Relaxed structures from a DFT study of SiHF adsorbed on Si-terminated ZrSi2(021) (axes c < a < b)

They can include metastable forms and reference structures, such as a clean host or a free molecule. Learned potentials proposed many of the starting structures, and made any amorphous part.

A slab (FHSi37Zr18), relaxed in rev-vdW-DF2 with the first 30 atoms held:
57
Lattice="9.9472 0 0 -3.7619 9.2084 0 0 0 25" pbc="T T F"
Si 2.498 0.55 6
Si 4.559 3.619 6
Si 6.621 6.689 6
Si 7.399 1.712 6.352
Si -0.487 4.781 6.352
Si 1.575 7.851 6.352
Zr 9.669 0.187 7.045
Zr 1.783 3.256 7.045
Zr 3.845 6.326 7.045
Zr 4.782 1.242 7.301
Zr 6.844 4.311 7.301
Zr -1.041 7.381 7.301
Si -0.833 2.787 7.994
Si 1.229 5.856 7.994
Si 3.291 8.926 7.994
Si 2.007 0.879 8.345
Si 4.068 3.949 8.345
Si 6.13 7.018 8.345
Si 5.917 2.707 9.291
Si -1.969 5.777 9.291
Si 0.093 8.846 9.291
Si 8.756 0.8 9.642
Si 0.871 3.869 9.642
Si 2.932 6.939 9.642
Zr 3.141 2.345 10.335
Zr 5.202 5.414 10.335
Zr -2.683 8.484 10.335
Zr 6.14 0.33 10.591
Zr 8.202 3.4 10.591
Zr 0.316 6.469 10.591
Si 0.519 1.876 11.301
Si 2.577 4.97 11.26
Si 4.638 8.025 11.265
Si 5.39 3.072 11.664
Si -2.499 6.13 11.666
Si -0.422 9.185 11.665
Si 7.21 1.842 12.585
Si -0.668 4.902 12.583
Si 1.397 7.97 12.626
Si 2.289 2.976 12.975
Si 4.307 6.015 12.965
Si -3.565 9.052 13.009
Zr 4.552 1.397 13.643
Zr 6.604 4.474 13.65
Zr -1.28 7.498 13.66
Zr 3.753 8.645 13.829
Zr -0.436 2.516 13.86
Zr 1.667 5.553 13.858
Si 1.787 1.14 14.458
Si 3.892 4.11 14.52
Si 5.894 7.104 14.523
Si 7.016 1.96 14.928
Si -0.854 5.028 14.922
Si 1.342 8.094 15.008
H -1.484 7.885 15.717
Si -0.57 9.189 15.87
F 3.157 0.14 17.475

A slab (FHSi37Zr18), relaxed in rev-vdW-DF2 with the first 30 atoms held:
57
Lattice="9.9472 0 0 -3.7619 9.2084 0 0 0 25" pbc="T T F"
Si 2.498 0.55 6
Si 4.559 3.619 6
Si 6.621 6.689 6
Si 7.399 1.712 6.352
Si -0.487 4.781 6.352
Si 1.575 7.851 6.352
Zr 9.669 0.187 7.045
Zr 1.783 3.256 7.045
Zr 3.845 6.326 7.045
Zr 4.782 1.242 7.301
Zr 6.844 4.311 7.301
Zr -1.041 7.381 7.301
Si -0.833 2.787 7.994
Si 1.229 5.856 7.994
Si 3.291 8.926 7.994
Si 2.007 0.879 8.345
Si 4.068 3.949 8.345
Si 6.13 7.018 8.345
Si 5.917 2.707 9.291
Si -1.969 5.777 9.291
Si 0.093 8.846 9.291
Si 8.756 0.8 9.642
Si 0.871 3.869 9.642
Si 2.932 6.939 9.642
Zr 3.141 2.345 10.335
Zr 5.202 5.414 10.335
Zr -2.683 8.484 10.335
Zr 6.14 0.33 10.591
Zr 8.202 3.4 10.591
Zr 0.316 6.469 10.591
Si 0.511 1.885 11.28
Si 2.572 4.953 11.28
Si 4.633 8.024 11.296
Si 5.419 3.051 11.646
Si -0.414 9.177 11.646
Si -2.485 6.124 11.668
Si 7.232 1.83 12.594
Si -0.652 4.892 12.573
Si 1.402 7.961 12.594
Si 2.254 2.941 12.925
Si 4.323 6.048 13.016
Si -3.602 9.058 13.016
Zr 4.577 1.38 13.595
Zr 6.616 4.469 13.655
Zr -1.273 7.533 13.655
Zr -0.395 2.506 13.835
Zr 1.654 5.557 13.835
Zr 3.718 8.638 13.887
Si 1.903 1.041 14.484
Si 3.88 3.984 14.483
Si 5.938 7.148 14.565
Si 7.022 1.979 14.933
Si -0.846 5.023 14.907
Si 1.185 8.098 14.933
Si 2.795 2.578 16.116
H 1.807 3.241 17.024
F 3.846 1.873 17.142

A slab (FHSi37Zr18), relaxed in rev-vdW-DF2 with the first 30 atoms held:
57
Lattice="9.9472 0 0 -3.7619 9.2084 0 0 0 25" pbc="T T F"
Si 2.498 0.55 6
Si 4.559 3.619 6
Si 6.621 6.689 6
Si 7.399 1.712 6.352
Si -0.487 4.781 6.352
Si 1.575 7.851 6.352
Zr 9.669 0.187 7.045
Zr 1.783 3.256 7.045
Zr 3.845 6.326 7.045
Zr 4.782 1.242 7.301
Zr 6.844 4.311 7.301
Zr -1.041 7.381 7.301
Si -0.833 2.787 7.994
Si 1.229 5.856 7.994
Si 3.291 8.926 7.994
Si 2.007 0.879 8.345
Si 4.068 3.949 8.345
Si 6.13 7.018 8.345
Si 5.917 2.707 9.291
Si -1.969 5.777 9.291
Si 0.093 8.846 9.291
Si 8.756 0.8 9.642
Si 0.871 3.869 9.642
Si 2.932 6.939 9.642
Zr 3.141 2.345 10.335
Zr 5.202 5.414 10.335
Zr -2.683 8.484 10.335
Zr 6.14 0.33 10.591
Zr 8.202 3.4 10.591
Zr 0.316 6.469 10.591
Si 0.508 1.887 11.279
Si 2.565 4.952 11.277
Si 4.633 8.031 11.277
Si 5.429 3.032 11.644
Si -2.454 6.106 11.644
Si -0.425 9.195 11.662
Si 7.239 1.803 12.605
Si -0.631 4.895 12.605
Si 1.405 7.965 12.636
Si 4.338 5.995 12.841
Si 2.21 2.916 13.011
Si -3.562 9.13 13.011
Zr 4.555 1.401 13.638
Zr 6.651 4.442 13.623
Zr -1.274 7.532 13.637
Zr -0.396 2.494 13.873
Zr 1.738 5.596 13.868
Zr 3.724 8.553 13.867
Si 3.977 4.013 14.428
Si 6.038 7.079 14.425
Si 1.816 1.008 14.572
Si 7.035 1.929 14.947
Si -0.825 5.036 14.947
Si 1.028 8.219 14.989
H 2.899 6.965 15.217
Si 4.285 6.035 15.616
F 4.17 6.117 17.227

A slab (FHSi37Zr18), relaxed in rev-vdW-DF2 with the first 30 atoms held:
57
Lattice="9.9472 0 0 -3.7619 9.2084 0 0 0 25" pbc="T T F"
Si 2.498 0.55 6
Si 4.559 3.619 6
Si 6.621 6.689 6
Si 7.399 1.712 6.352
Si -0.487 4.781 6.352
Si 1.575 7.851 6.352
Zr 9.669 0.187 7.045
Zr 1.783 3.256 7.045
Zr 3.845 6.326 7.045
Zr 4.782 1.242 7.301
Zr 6.844 4.311 7.301
Zr -1.041 7.381 7.301
Si -0.833 2.787 7.994
Si 1.229 5.856 7.994
Si 3.291 8.926 7.994
Si 2.007 0.879 8.345
Si 4.068 3.949 8.345
Si 6.13 7.018 8.345
Si 5.917 2.707 9.291
Si -1.969 5.777 9.291
Si 0.093 8.846 9.291
Si 8.756 0.8 9.642
Si 0.871 3.869 9.642
Si 2.932 6.939 9.642
Zr 3.141 2.345 10.335
Zr 5.202 5.414 10.335
Zr -2.683 8.484 10.335
Zr 6.14 0.33 10.591
Zr 8.202 3.4 10.591
Zr 0.316 6.469 10.591
Si 0.522 1.88 11.301
Si 2.575 4.959 11.28
Si 4.639 8.027 11.284
Si 5.401 3.068 11.651
Si -2.488 6.115 11.653
Si -0.427 9.196 11.658
Si 7.221 1.839 12.587
Si -0.653 4.879 12.577
Si 1.381 7.988 12.648
Si 2.268 2.942 13.01
Si 4.313 6.017 12.987
Si -3.582 9.049 12.988
Zr 4.555 1.41 13.618
Zr 6.608 4.471 13.639
Zr -1.298 7.493 13.591
Zr -0.41 2.494 13.867
Zr 1.66 5.565 13.894
Zr 3.733 8.638 13.856
Si 1.823 1.026 14.499
Si 3.882 4.107 14.525
Si 5.937 7.139 14.523
Si 7.019 1.956 14.93
Si -0.862 5.026 14.907
Si 1.219 8.13 15.027
Si 3.441 0.452 16.138
H -1.057 8.645 16.953
F 4.029 1.484 17.25

A slab (FHSi37Zr18), relaxed in rev-vdW-DF2 with the first 30 atoms held:
57
Lattice="9.9472 0 0 -3.7619 9.2084 0 0 0 25" pbc="T T F"
Si 2.498 0.55 6
Si 4.559 3.619 6
Si 6.621 6.689 6
Si 7.399 1.712 6.352
Si -0.487 4.781 6.352
Si 1.575 7.851 6.352
Zr 9.669 0.187 7.045
Zr 1.783 3.256 7.045
Zr 3.845 6.326 7.045
Zr 4.782 1.242 7.301
Zr 6.844 4.311 7.301
Zr -1.041 7.381 7.301
Si -0.833 2.787 7.994
Si 1.229 5.856 7.994
Si 3.291 8.926 7.994
Si 2.007 0.879 8.345
Si 4.068 3.949 8.345
Si 6.13 7.018 8.345
Si 5.917 2.707 9.291
Si -1.969 5.777 9.291
Si 0.093 8.846 9.291
Si 8.756 0.8 9.642
Si 0.871 3.869 9.642
Si 2.932 6.939 9.642
Zr 3.141 2.345 10.335
Zr 5.202 5.414 10.335
Zr -2.683 8.484 10.335
Zr 6.14 0.33 10.591
Zr 8.202 3.4 10.591
Zr 0.316 6.469 10.591
Si 0.507 1.88 11.28
Si 2.581 4.944 11.302
Si 4.632 8.016 11.283
Si 5.397 3.058 11.658
Si -2.478 6.129 11.653
Si -0.436 9.187 11.651
Si 7.198 1.839 12.647
Si -0.64 4.898 12.576
Si 1.39 7.968 12.586
Si 2.259 2.928 13.01
Si 4.34 6.033 12.985
Si -3.577 9.078 12.987
Zr 4.543 1.391 13.62
Zr 6.641 4.505 13.593
Zr -1.277 7.539 13.639
Zr -0.399 2.497 13.893
Zr 1.66 5.575 13.866
Zr 3.725 8.624 13.856
Si 1.79 0.992 14.525
Si 3.862 4.063 14.503
Si 5.946 7.15 14.521
Si -0.855 5.036 14.907
Si 1.206 8.11 14.93
Si 7.004 1.937 15.025
Si 4.994 2.766 16.141
H 5.656 3.829 16.958
F 4.258 1.837 17.256
